Relaxed structures: P6422 TaSi2(10-11) on Cmc21 Rb2S3(010)

3 cells of TaSi2(10-11) on 2 of Rb2S3(010), with [01-1-1] along [10-1]; the film is strained by +4.4% and −1.4% in the plane and −0.2% along its normal. The learned potential PET-MAD placed the film on the substrate, for up to three pairs of terminations. DFT then relaxed up to 6 Å on each side of the interface, with the rest of the substrate held and the rest of the film rigid, and the same atoms of each slab alone.

The interface (32 Rb, 48 S, 72 Si and 36 Ta atoms), relaxed in r2SCAN+rVV10:
188
Lattice="7.4633 7.6384 0 -7.4633 7.6384 0 0 0 48" pbc="T T F"
S 0.025 2.204 6.803
S 0.026 9.842 6.803
S -1.701 8.818 7.339
S 5.762 8.818 7.339
S -5.749 8.766 7.364
S 1.715 8.766 7.364
Rb -0.013 5.984 7.646
Rb -0.013 13.622 7.646
Rb -3.751 11.184 8.29
Rb 3.713 11.184 8.29
Rb -3.722 7.635 9.75
Rb 3.741 7.635 9.75
Rb 0.004 2.088 10.008
Rb 0.004 9.726 10.008
S -1.687 5.039 10.482
S 1.682 5.052 10.483
S -1.687 12.677 10.482
S 1.682 12.69 10.483
S -0.008 6.196 10.938
S -0.008 13.835 10.938
S -3.732 10.056 11.954
S 3.732 10.056 11.954
S -5.401 8.891 12.407
S -2.062 8.891 12.407
S 2.062 8.891 12.407
S 5.401 8.891 12.407
Rb -3.732 5.951 13.004
Rb 3.732 5.951 13.004
Rb 0 3.839 13.347
Rb 0 11.478 13.347
Rb 0 0.02 14.829
Rb 0 7.658 14.829
Rb -3.732 9.77 15.173
Rb 3.732 9.77 15.173
S -2.062 5.072 15.769
S 2.062 5.072 15.769
S -2.062 12.71 15.769
S 2.062 12.71 15.769
S -3.732 6.236 16.222
S 3.732 6.236 16.222
S 0 2.417 17.138
S 0 10.056 17.138
S -5.793 8.891 17.592
S -1.67 8.891 17.592
S 1.67 8.891 17.592
S 5.793 8.891 17.592
Rb 0 5.951 18.188
Rb 0 13.589 18.188
Rb -3.732 3.839 18.531
Rb 3.732 3.839 18.531
Rb -3.732 7.658 20.014
Rb 3.732 7.658 20.014
Rb 0 2.132 20.357
Rb 0 9.77 20.357
S -1.67 5.072 20.953
S 1.67 5.072 20.953
S -1.67 12.71 20.953
S 1.67 12.71 20.953
S 0.003 6.245 21.402
S -0.002 13.893 21.387
S 3.741 10.039 22.14
S -3.689 10.029 22.232
S -2.023 8.839 22.692
S 2.055 8.909 22.66
S -5.357 8.897 22.785
S 5.385 8.911 22.763
Rb -0.033 3.756 23.537
Rb -3.792 6.109 23.575
Rb -0.036 11.51 23.588
Rb 3.781 6.128 23.66
Rb 0.102 7.48 25.161
Rb 3.375 10.459 25.162
Rb -3.278 10.237 25.329
Rb 0.199 0.448 25.582
S 1.838 4.718 25.859
S 1.51 12.781 26.306
S -1.441 3.615 26.793
S -1.768 12.592 26.876
S -2.996 7.557 27.119
Si 0.113 11.364 27.203
S 3.329 8.399 27.254
Si 2.074 3.856 27.797
Si -3.098 3.892 28.163
Si 5.721 6.683 28.501
Si 0.537 6.793 28.483
Ta 0.944 9.286 28.464
Ta 5.601 9.26 28.517
Si -4.39 6.777 28.623
Ta -4.152 9.336 28.592
Ta 1.963 12.179 28.973
Ta -0.571 4.51 29.1
Ta 4.376 4.496 29.125
Si 0.796 2.355 29.298
Si -1.584 10.04 29.356
Ta 3.252 7.452 29.522
Ta -6.81 7.481 29.605
Ta -1.831 7.469 29.578
Si 3.256 10.003 29.648
Si 1.95 5.227 29.907
Si -0.497 12.848 30.009
Si -2.966 5.283 30.109
Si -1.833 3.028 30.727
Si 0.64 8.171 30.738
Si 0.63 10.691 30.674
Si -4.343 8.223 30.814
Si 5.584 8.165 30.795
Si -4.403 10.732 30.786
Si -5.534 6.037 31.352
Si 4.394 6.027 31.389
Si -0.553 6.076 31.383
Si 0.769 1.25 31.832
Ta 0.665 3.846 31.825
Si -1.681 8.898 31.805
Ta -1.8 11.47 31.829
Si 3.266 8.863 31.87
Ta 3.217 11.472 31.865
Ta -3.03 6.74 32.494
Ta 1.925 6.731 32.504
Ta -0.538 14.337 32.455
Ta 0.715 9.614 33.048
Ta -1.782 1.974 33.072
Si -1.697 4.566 33.075
Si 3.247 4.563 33.072
Ta -4.275 9.616 33.089
Si 0.796 12.187 33.072
Si -5.528 7.413 33.579
Si -0.553 7.413 33.579
Si 4.422 7.413 33.579
Si 0.631 2.723 34.233
Si -4.347 5.249 34.191
Si 0.629 5.249 34.191
Si -1.856 10.361 34.233
Si 3.119 10.361 34.233
Si -1.859 12.887 34.191
Si -3.039 8.19 34.839
Si 1.937 8.19 34.839
Si 6.912 8.19 34.839
Si -1.715 3.414 35.346
Si 3.261 3.413 35.346
Si 0.773 11.052 35.346
Ta -1.787 5.994 35.365
Ta 3.189 5.994 35.365
Ta 0.701 13.633 35.365
Ta -5.524 8.883 35.951
Ta -0.548 8.883 35.951
Ta 4.427 8.883 35.951
Ta 0.701 4.12 36.53
Si -4.198 6.71 36.509
Si 0.778 6.71 36.509
Si 5.753 6.71 36.509
Ta -1.787 11.758 36.53
Ta 3.189 11.758 36.53
Si -0.542 1.954 37.061
Si -3.03 9.592 37.061
Si 1.946 9.592 37.061
Si -6.858 7.388 37.628
Si -1.883 7.388 37.628
Si 3.093 7.388 37.628
Si -1.854 4.886 37.716
Si 3.121 4.886 37.716
Si 0.633 12.525 37.716
Si 1.96 2.757 38.35
Si -0.528 10.396 38.35
Si 4.448 10.396 38.35
Si -4.272 5.567 38.775
Si 0.703 5.567 38.775
Ta -4.29 8.134 38.754
Ta 0.686 8.134 38.754
Ta 5.661 8.134 38.754
Si -1.784 13.205 38.775
Ta -0.578 3.377 39.456
Ta -3.065 11.016 39.456
Ta 1.91 11.016 39.456
Si 0.802 1.197 39.757
Si -1.686 8.835 39.757
Si 3.29 8.835 39.757
Ta -1.791 6.314 39.977
Ta 3.185 6.314 39.977
Ta 0.697 13.952 39.977
Si -3.246 4.276 40.595
Si 1.73 4.276 40.595
Si -0.758 11.914 40.595
Si -4.313 6.682 41.075
Si 0.662 6.682 41.075
Si 5.638 6.682 41.075
Si -0.975 1.277 41.224
Si -3.463 8.915 41.224
Si 1.512 8.915 41.224

The strained slab of P6422 TaSi2(10-11) alone (72 Si and 36 Ta atoms), relaxed in r2SCAN+rVV10:
108
Lattice="7.4633 7.6384 0 -7.4633 7.6384 0 0 0 26.88" pbc="T T F"
Si -2.995 3.916 6.766
Si 1.98 3.916 6.766
Si -0.508 11.554 6.766
Si -4.333 6.797 7.347
Si 0.642 6.797 7.347
Si 5.618 6.797 7.347
Ta -4.204 9.344 7.388
Ta 0.771 9.344 7.388
Ta 5.747 9.344 7.388
Ta -0.54 4.545 7.958
Ta 4.435 4.545 7.958
Ta 1.948 12.184 7.958
Si 0.815 2.375 8.238
Si -1.673 10.014 8.238
Si 3.302 10.014 8.238
Ta -6.763 7.47 8.455
Ta -1.788 7.47 8.455
Ta 3.188 7.47 8.455
Si -3.003 5.234 8.852
Si 1.972 5.234 8.852
Si -0.515 12.872 8.852
Si -1.877 3.081 9.6
Si -4.332 8.205 9.646
Si 0.643 8.204 9.646
Si 5.619 8.204 9.646
Si -4.365 10.719 9.6
Si 0.611 10.719 9.6
Si -5.531 6.062 10.234
Si -0.555 6.062 10.234
Si 4.42 6.062 10.234
Si 0.804 1.263 10.687
Ta 0.696 3.85 10.713
Si -1.684 8.901 10.687
Si 3.292 8.901 10.687
Ta -1.792 11.489 10.713
Ta 3.183 11.489 10.713
Ta -3.022 6.739 11.35
Ta 1.953 6.739 11.35
Ta -0.535 14.377 11.35
Ta -1.777 1.988 11.939
Si -1.705 4.573 11.937
Si 3.27 4.573 11.937
Ta -4.265 9.627 11.939
Ta 0.711 9.627 11.939
Si 0.783 12.211 11.937
Si -5.524 7.424 12.444
Si -0.548 7.424 12.444
Si 4.427 7.424 12.444
Si 0.636 2.734 13.098
Si -4.342 5.26 13.055
Si 0.633 5.26 13.055
Si -1.852 10.372 13.098
Si 3.124 10.372 13.098
Si -1.854 12.898 13.055
Si -0.546 0.563 13.704
Si -3.034 8.201 13.704
Si 1.941 8.201 13.704
Si -1.71 3.425 14.211
Si 3.265 3.425 14.211
Ta -1.782 6.005 14.23
Ta 3.193 6.005 14.23
Si 0.777 11.063 14.211
Ta 0.705 13.644 14.23
Ta -5.519 8.894 14.816
Ta -0.544 8.894 14.816
Ta 4.432 8.894 14.816
Ta 0.706 4.131 15.395
Si -4.193 6.721 15.374
Si 0.782 6.721 15.374
Si 5.758 6.721 15.374
Ta -1.782 11.769 15.395
Ta 3.193 11.769 15.395
Si -0.537 1.965 15.926
Si -3.025 9.604 15.926
Si 1.95 9.604 15.926
Si -6.854 7.399 16.493
Si -1.878 7.399 16.493
Si 3.097 7.399 16.493
Si -1.85 4.898 16.581
Si 3.126 4.898 16.581
Si 0.638 12.536 16.581
Si 1.964 2.769 17.215
Si -0.523 10.407 17.215
Si 4.452 10.407 17.215
Si -4.268 5.578 17.64
Si 0.708 5.578 17.64
Ta -4.285 8.146 17.619
Ta 0.69 8.146 17.619
Ta 5.666 8.146 17.619
Si -1.78 13.217 17.64
Ta -0.573 3.388 18.321
Ta -3.061 11.027 18.321
Ta 1.915 11.027 18.321
Si 0.807 1.208 18.622
Si -1.681 8.846 18.622
Si 3.294 8.846 18.622
Ta -1.786 6.325 18.842
Ta 3.189 6.325 18.842
Ta 0.702 13.963 18.842
Si -3.241 4.287 19.459
Si 1.734 4.287 19.459
Si -0.754 11.925 19.459
Si -4.309 6.693 19.94
Si 0.667 6.693 19.94
Si 5.642 6.693 19.94
Si -0.971 1.288 20.089
Si -3.459 8.926 20.089
Si 1.517 8.926 20.089

The interface (32 Rb, 48 S, 72 Si and 36 Ta atoms), relaxed in r2SCAN+rVV10:
188
Lattice="7.4633 7.6384 0 -7.4633 7.6384 0 0 0 48" pbc="T T F"
S 0.025 2.204 6.67
S 0.026 9.842 6.67
S -5.749 8.766 7.232
S -1.701 8.818 7.207
S 1.715 8.766 7.232
S 5.762 8.818 7.207
Rb -0.013 5.984 7.514
Rb -0.013 13.622 7.514
Rb -3.751 11.184 8.158
Rb 3.713 11.184 8.158
Rb -3.722 7.635 9.618
Rb 3.741 7.635 9.618
Rb 0.004 2.088 9.876
Rb 0.004 9.726 9.876
S -1.687 5.039 10.35
S -1.687 12.677 10.35
S 1.682 5.052 10.35
S 1.682 12.69 10.35
S -0.008 6.196 10.805
S -0.008 13.835 10.805
S -3.732 10.056 11.822
S 3.732 10.056 11.822
S -5.401 8.891 12.275
S -2.062 8.891 12.275
S 2.062 8.891 12.275
S 5.401 8.891 12.275
Rb -3.732 5.951 12.871
Rb 3.732 5.951 12.871
Rb 0 3.839 13.215
Rb 0 11.478 13.215
Rb 0 0.02 14.697
Rb 0 7.658 14.697
Rb -3.732 9.77 15.04
Rb 3.732 9.77 15.04
S -2.062 5.072 15.637
S 2.062 5.072 15.637
S -2.062 12.71 15.637
S 2.062 12.71 15.637
S -3.732 6.236 16.09
S 3.732 6.236 16.09
S 0 2.417 17.006
S 0 10.056 17.006
S -5.793 8.891 17.459
S -1.67 8.891 17.459
S 1.67 8.891 17.459
S 5.793 8.891 17.459
Rb 0 5.951 18.055
Rb 0 13.589 18.055
Rb -3.732 3.839 18.399
Rb 3.732 3.839 18.399
Rb -3.732 7.658 19.881
Rb 3.732 7.658 19.881
Rb 0 2.132 20.225
Rb 0 9.77 20.225
S -1.67 5.072 20.821
S 1.67 5.072 20.821
S -1.67 12.71 20.821
S 1.67 12.71 20.821
S 0 6.245 21.274
S 0.002 13.886 21.273
S -3.69 9.969 22.141
S 3.713 10.081 22.127
S -5.359 8.813 22.64
S -2.011 8.808 22.632
S 2.046 8.908 22.616
S 5.398 8.976 22.691
Rb 3.832 6.105 23.199
Rb -3.696 5.961 23.405
Rb 0.128 3.792 23.527
Rb -0.053 11.451 23.466
Rb -3.54 10.017 25.262
Rb 3.466 10.229 25.268
Rb 7.142 7.569 25.438
Rb 0.08 7.569 25.457
S 2.213 5.171 25.588
S 1.726 12.662 26.162
S -1.402 4.698 26.353
S -1.701 12.258 26.577
Si 0.207 11.458 27.052
S 4.662 8.444 27.315
S -5.382 8.482 27.288
Si 2.148 4.573 27.628
Si -2.891 4.908 27.858
Si 0.86 9.604 28.304
Si -1.48 2.097 28.536
Si -4.092 9.776 28.525
Ta -0.234 4.401 28.795
Ta 2.199 12.041 28.787
Ta -2.922 11.993 28.87
Si -5.431 6.891 28.969
Si 4.644 6.881 28.998
Si -0.394 6.959 28.963
Ta 3.309 9.072 29.49
Ta 0.86 1.467 29.57
Ta -1.608 9.093 29.568
Si -0.318 11.312 29.836
Si -2.848 3.611 29.978
Ta -2.813 6.231 30.022
Ta 2.157 6.177 29.954
Si 2.152 3.62 30.052
Ta -0.375 13.87 30.058
Si -4.122 8.383 30.518
Si 5.842 8.398 30.53
Si 0.893 8.365 30.559
Si 1.99 10.586 31.113
Si -0.479 2.965 31.161
Si 4.5 5.439 31.219
Si -0.462 5.476 31.172
Si -2.958 10.586 31.155
Si 2.038 13.087 31.193
Si -6.627 7.6 31.841
Si 3.306 7.605 31.82
Si -1.643 7.609 31.853
Ta 2.064 2.182 32.319
Si -2.796 4.781 32.284
Si 2.172 4.782 32.289
Ta -0.415 9.832 32.276
Ta 4.569 9.825 32.313
Si -0.305 12.415 32.26
Ta -4.137 6.931 32.922
Ta 0.842 6.928 32.936
Ta 5.815 6.922 32.924
Si -0.327 1.461 33.517
Ta -0.399 4.042 33.498
Si -2.815 9.1 33.517
Si 2.16 9.1 33.517
Ta -2.887 11.681 33.498
Ta 2.089 11.681 33.498
Si -1.656 6.236 34.024
Si 3.32 6.236 34.024
Si 0.832 13.874 34.024
Si -5.45 8.401 34.636
Si -0.474 8.401 34.636
Si 4.501 8.4 34.636
Si -2.959 3.288 34.678
Si 2.016 3.288 34.678
Si -0.472 10.927 34.678
Si -4.141 5.46 35.284
Si 0.834 5.46 35.284
Si -1.654 13.098 35.284
Si -0.33 2.597 35.792
Ta -2.89 7.655 35.81
Ta 2.086 7.655 35.81
Ta 7.061 7.655 35.81
Si -2.818 10.236 35.792
Si 2.158 10.236 35.792
Ta -1.657 4.764 36.385
Ta 3.318 4.764 36.385
Ta 0.83 12.403 36.385
Si -5.308 6.916 36.946
Si -0.333 6.916 36.946
Si 4.643 6.916 36.946
Ta -5.365 9.549 36.963
Ta -0.39 9.549 36.963
Ta 4.585 9.549 36.963
Si 0.803 4.073 37.524
Si -1.684 11.712 37.524
Si 3.291 11.712 37.524
Si -0.475 1.142 38.129
Si -2.958 6.242 38.105
Si 2.017 6.242 38.105
Si -2.962 8.78 38.129
Si 2.013 8.78 38.129
Si -0.47 13.881 38.105
Si -1.665 3.315 38.831
Si -4.153 10.953 38.831
Si 0.822 10.953 38.831
Si -5.25 8.101 39.065
Si -0.275 8.101 39.065
Si 4.701 8.101 39.065
Ta -5.398 5.542 39.276
Ta -0.423 5.542 39.276
Ta 4.553 5.542 39.276
Ta 0.808 2.553 39.861
Ta -1.68 10.191 39.861
Ta 3.295 10.191 39.861
Si -2.988 4.831 40.384
Si 1.988 4.831 40.384
Ta -2.896 7.398 40.393
Ta 2.079 7.398 40.393
Ta 7.055 7.398 40.393
Si -0.5 12.469 40.384
Si -1.676 2.087 41.014
Si -4.164 9.725 41.014
Si 0.812 9.725 41.014
Si -5.418 7.612 41.347
Si -0.443 7.612 41.347
Si 4.533 7.612 41.347

The strained slab of P6422 TaSi2(10-11) alone (72 Si and 36 Ta atoms), relaxed in r2SCAN+rVV10:
108
Lattice="7.4633 7.6384 0 -7.4633 7.6384 0 0 0 26.88" pbc="T T F"
Si -2.831 4.18 6.665
Si 2.144 4.18 6.665
Si -0.344 11.817 6.665
Si -1.595 2.044 7.12
Si -4.083 9.682 7.12
Si 0.893 9.681 7.12
Ta -0.284 4.345 7.669
Si -5.436 6.892 7.665
Si -0.461 6.893 7.665
Si 4.514 6.892 7.665
Ta -2.772 11.983 7.669
Ta 2.204 11.983 7.669
Ta 0.889 1.506 8.24
Ta -1.599 9.144 8.24
Ta 3.377 9.144 8.24
Ta -2.875 6.162 8.781
Ta 2.1 6.162 8.781
Ta -0.387 13.8 8.781
Si -2.689 3.587 8.947
Si 2.286 3.587 8.947
Si -0.201 11.226 8.947
Si -4.076 8.38 9.249
Si 0.9 8.38 9.249
Si 5.875 8.38 9.249
Si -0.43 2.937 9.921
Si -2.917 10.576 9.921
Si 2.058 10.576 9.921
Si -0.423 5.468 9.976
Si 4.553 5.468 9.976
Si 2.065 13.106 9.976
Si -6.611 7.608 10.567
Si -1.636 7.608 10.567
Si 3.34 7.608 10.567
Si -2.785 4.775 11.113
Si 2.19 4.775 11.113
Ta -5.315 9.79 11.104
Ta -0.34 9.79 11.104
Ta 4.636 9.79 11.104
Si -0.297 12.414 11.113
Ta -4.102 6.929 11.702
Ta 0.874 6.929 11.702
Ta 5.849 6.929 11.702
Si -0.285 1.451 12.303
Ta -0.356 4.032 12.284
Si -2.772 9.089 12.303
Si 2.203 9.089 12.303
Ta -2.844 11.67 12.284
Ta 2.131 11.67 12.284
Si -1.613 6.225 12.81
Si 3.362 6.225 12.81
Si 0.874 13.864 12.81
Si -5.407 8.39 13.422
Si -0.431 8.39 13.422
Si 4.544 8.39 13.422
Si -2.917 3.278 13.464
Si 2.059 3.277 13.464
Si -0.429 10.916 13.464
Si -4.099 5.449 14.07
Si 0.877 5.449 14.07
Si -1.611 13.087 14.07
Si -0.288 2.587 14.578
Ta -2.847 7.644 14.596
Ta 2.128 7.644 14.596
Ta 7.104 7.644 14.596
Si -2.775 10.225 14.578
Si 2.2 10.225 14.578
Ta -1.615 4.754 15.171
Ta 3.361 4.754 15.171
Ta 0.873 12.392 15.171
Si -5.266 6.905 15.732
Si -0.29 6.905 15.732
Si 4.685 6.905 15.732
Ta -5.323 9.539 15.748
Ta -0.347 9.539 15.748
Ta 4.628 9.539 15.748
Si 0.846 4.062 16.31
Si -1.642 11.701 16.31
Si 3.334 11.701 16.31
Si -0.432 1.131 16.915
Si -2.915 6.231 16.891
Si 2.06 6.231 16.891
Si -2.92 8.769 16.915
Si 2.056 8.769 16.915
Si -0.428 13.87 16.891
Si -1.623 3.304 17.617
Si -4.111 10.943 17.617
Si 0.865 10.943 17.617
Si -5.208 8.09 17.851
Si -0.232 8.09 17.851
Si 4.743 8.09 17.851
Ta -5.356 5.531 18.062
Ta -0.38 5.531 18.062
Ta 4.595 5.531 18.062
Ta 0.85 2.542 18.647
Ta -1.637 10.18 18.647
Ta 3.338 10.18 18.647
Si -2.945 4.82 19.17
Si 2.03 4.82 19.17
Ta -2.853 7.388 19.179
Ta 2.122 7.388 19.179
Ta 7.098 7.388 19.179
Si -0.458 12.459 19.17
Si -1.633 2.076 19.8
Si -4.121 9.714 19.8
Si 0.854 9.714 19.8
Si -5.375 7.601 20.133
Si -0.4 7.601 20.133
Si 4.575 7.601 20.133

The interface (32 Rb, 48 S, 72 Si and 36 Ta atoms), relaxed in r2SCAN+rVV10:
188
Lattice="7.4633 7.6384 0 -7.4633 7.6384 0 0 0 48" pbc="T T F"
Rb -0.008 7.507 6.767
Rb -0.008 15.145 6.767
Rb -3.736 9.939 6.949
Rb 3.727 9.939 6.949
S -2.056 5.086 7.497
S 2.06 5.098 7.489
S -2.056 12.724 7.497
S 2.06 12.736 7.489
S -3.727 6.262 7.922
S 3.736 6.262 7.922
S -0.003 2.425 8.871
S -0.003 10.064 8.871
S -5.78 8.902 9.318
S -1.691 8.905 9.316
S 1.684 8.902 9.318
S 5.772 8.905 9.316
Rb 0.003 5.9 9.976
Rb 0.003 13.539 9.976
Rb -3.735 3.905 10.284
Rb 3.728 3.905 10.284
Rb -3.732 7.658 11.778
Rb 3.732 7.658 11.778
Rb 0 2.132 12.121
Rb 0 9.77 12.121
S -1.67 5.072 12.717
S 1.67 5.072 12.717
S -1.67 12.71 12.717
S 1.67 12.71 12.717
S 0 6.236 13.171
S 0 13.875 13.171
S -3.732 10.056 14.087
S 3.732 10.056 14.087
S -5.401 8.891 14.54
S -2.062 8.891 14.54
S 2.062 8.891 14.54
S 5.401 8.891 14.54
Rb -3.732 5.951 15.136
Rb 3.732 5.951 15.136
Rb 0 3.839 15.479
Rb 0 11.478 15.479
Rb 0 0.02 16.962
Rb 0 7.658 16.962
Rb -3.732 9.77 17.305
Rb 3.732 9.77 17.305
S -2.062 5.072 17.901
S 2.062 5.072 17.901
S -2.062 12.71 17.901
S 2.062 12.71 17.901
S -3.732 6.236 18.355
S 3.732 6.236 18.355
S 0 2.417 19.271
S 0 10.056 19.271
S -5.793 8.891 19.724
S -1.67 8.891 19.724
S 1.67 8.891 19.724
S 5.793 8.891 19.724
Rb 0 5.951 20.32
Rb 0 13.589 20.32
Rb -3.732 3.839 20.664
Rb 3.732 3.839 20.664
Rb -3.748 7.443 21.998
Rb 3.559 7.577 21.974
Rb -0.155 2.033 22.627
S -1.666 4.934 22.786
Rb -0.2 9.786 22.86
S 1.729 4.823 23.012
S 1.706 12.629 23.017
S -1.645 13.108 23.069
S 0.213 14.019 23.389
S 0.003 5.878 23.596
S -2.631 8.605 24.655
Rb 2.109 2.375 25.631
Rb 3.55 6.017 25.568
Rb -2.67 4.784 25.832
S -2.225 10.125 26.048
Rb 0.079 12.271 25.956
S 3.322 9.316 26.055
S 1.242 9.18 26.232
S -0.941 1.504 26.298
S -5.215 6.801 26.759
Si 1.09 7.415 27.939
Si 6.123 7.548 27.896
Si -3.686 7.614 28.016
Ta 2.438 9.764 28.43
Ta -0.151 2.217 28.502
Si -0.168 4.757 28.535
Ta -2.523 9.884 28.451
Si 2.276 12.295 28.609
Si -2.702 12.417 28.601
Ta -6.41 6.947 29.113
Ta 3.547 6.97 29.148
Ta -1.38 6.947 29.166
Si -0.034 9.137 29.42
Si 4.932 9.13 29.439
Si -5.057 9.163 29.403
Ta -2.616 4.061 29.648
Ta 2.333 4.057 29.628
Ta -0.173 11.708 29.663
Si -3.88 6.271 30.048
Si 6.085 6.261 30.148
Si 1.113 6.242 30.158
Si -2.739 8.455 30.746
Si 2.232 8.46 30.741
Si -0.234 0.827 30.75
Si -0.221 3.339 30.832
Si -2.728 10.97 30.818
Si 2.251 10.95 30.8
Si -1.424 5.465 31.431
Si 3.549 5.47 31.417
Si 1.078 13.108 31.425
Si -2.562 2.629 31.859
Si 2.408 2.635 31.853
Ta -5.144 7.692 31.885
Ta -0.197 7.704 31.872
Ta 4.785 7.694 31.883
Si -0.067 10.273 31.858
Ta -3.89 4.79 32.512
Ta 1.092 4.8 32.527
Ta -1.399 12.434 32.515
Ta -0.162 1.899 33.105
Si -2.586 6.959 33.113
Si 2.409 6.964 33.118
Ta -2.656 9.534 33.107
Ta 2.329 9.539 33.101
Si -0.078 14.601 33.11
Si -1.418 4.104 33.614
Si 3.557 4.104 33.614
Si 1.069 11.742 33.614
Si -5.212 6.268 34.226
Si -0.237 6.268 34.226
Si 4.739 6.268 34.226
Si -5.21 8.794 34.269
Si -0.234 8.794 34.269
Si 4.741 8.794 34.269
Si 1.071 3.327 34.874
Si -1.416 10.966 34.874
Si 3.559 10.966 34.874
Si -0.093 0.465 35.382
Ta -2.652 5.523 35.4
Ta 2.323 5.523 35.4
Si -2.58 8.103 35.382
Si 2.395 8.103 35.382
Ta -0.165 13.161 35.4
Ta -1.414 2.634 35.987
Ta -3.901 10.273 35.987
Ta 1.074 10.273 35.987
Si -0.088 4.807 36.544
Si -2.575 12.445 36.544
Si 2.4 12.445 36.544
Ta -5.14 7.397 36.565
Ta -0.164 7.397 36.565
Ta 4.811 7.397 36.565
Si 1.08 1.924 37.097
Si -1.408 9.563 37.097
Si 3.568 9.563 37.097
Si -2.748 4.129 37.664
Si 2.227 4.129 37.664
Si -0.26 11.767 37.664
Si -2.72 6.63 37.751
Si 2.256 6.63 37.751
Si -0.232 14.269 37.751
Si -3.881 8.759 38.386
Si 1.095 8.759 38.386
Si 6.07 8.759 38.386
Ta -0.18 3.383 38.789
Si -5.138 5.95 38.811
Si -0.162 5.95 38.811
Si 4.813 5.95 38.811
Ta -2.668 11.021 38.789
Ta 2.308 11.021 38.789
Ta -6.419 8.14 39.492
Ta -1.443 8.14 39.492
Ta 3.532 8.14 39.492
Si -2.551 2.682 39.793
Si 2.424 2.682 39.793
Si -0.063 10.32 39.793
Ta -2.656 5.203 40.013
Ta 2.319 5.203 40.013
Ta -0.168 12.841 40.013
Si -4.111 7.241 40.63
Si 0.864 7.241 40.63
Si 5.84 7.241 40.63
Si -0.203 4.835 41.111
Si -2.691 12.473 41.111
Si 2.285 12.473 41.111
Si 0.647 2.602 41.26
Si -1.841 10.24 41.26
Si 3.134 10.24 41.26
